Relaxed crystal structures

RbNaTe (Pnma), relaxed in r2SCAN+rVV10:
{"group": "Pnma", "cell": {"a": 8.826, "b": 5.281, "c": 9.108}, "sites": [["Rb", "4c", 0.002, 0.25, 0.19], ["Na", "4c", 0.1475, 0.25, 0.5773], ["Te", "4c", 0.2878, 0.25, 0.8998]]}

CsNaTe (Pnma), relaxed in r2SCAN+rVV10:
{"group": "Pnma", "cell": {"a": 9.324, "b": 5.465, "c": 8.905}, "sites": [["Cs", "4c", 0.9929, 0.25, 0.1761], ["Na", "4c", 0.1439, 0.25, 0.5758], ["Te", "4c", 0.304, 0.25, 0.8953]]}

RbNaTe (P-62m), relaxed in r2SCAN+rVV10:
{"group": "P-62m", "cell": {"a": 8.412, "c": 5.277}, "sites": [["Rb", "3g", 0.5674, 0, 0.5], ["Na", "3f", 0.2543, 0, 0], ["Te", "1b", 0, 0, 0.5], ["Te", "2c", "1/3", "2/3", 0]]}

KNa5Te3 (I-4m2), relaxed in r2SCAN+rVV10:
{"group": "I-4m2", "cell": {"a": 5.235, "c": 22.228}, "sites": [["K", "2c", 0, 0.5, 0.25], ["Na", "2d", 0, 0.5, 0.75], ["Na", "4f", 0, 0.5, 0.0794], ["Na", "4f", 0, 0.5, 0.5806], ["Te", "2a", 0, 0, 0], ["Te", "4e", 0, 0, 0.3411]]}

Rb5Na3Te4 (Pm), relaxed in r2SCAN+rVV10:
{"group": "Pm", "cell": {"a": 8.829, "b": 5.348, "c": 9.645, "beta": 91.07}, "sites": [["Rb", "1a", 0.002, 0, 0.19], ["Rb", "1b", 0.4839, 0.5, 0.6964], ["Rb", "1b", 0.98, 0.5, 0.8272], ["Rb", "1a", 0.4997, 0, 0.3009], ["Rb", "1a", 0.1538, 0, 0.5863], ["Na", "1b", 0.3538, 0.5, 0.0797], ["Na", "1b", 0.8414, 0.5, 0.4252], ["Na", "1a", 0.6396, 0, 0.9327], ["Te", "1a", 0.2852, 0, 0.9252], ["Te", "1b", 0.2127, 0.5, 0.374], ["Te", "1b", 0.713, 0.5, 0.1043], ["Te", "1a", 0.7564, 0, 0.6094]]}
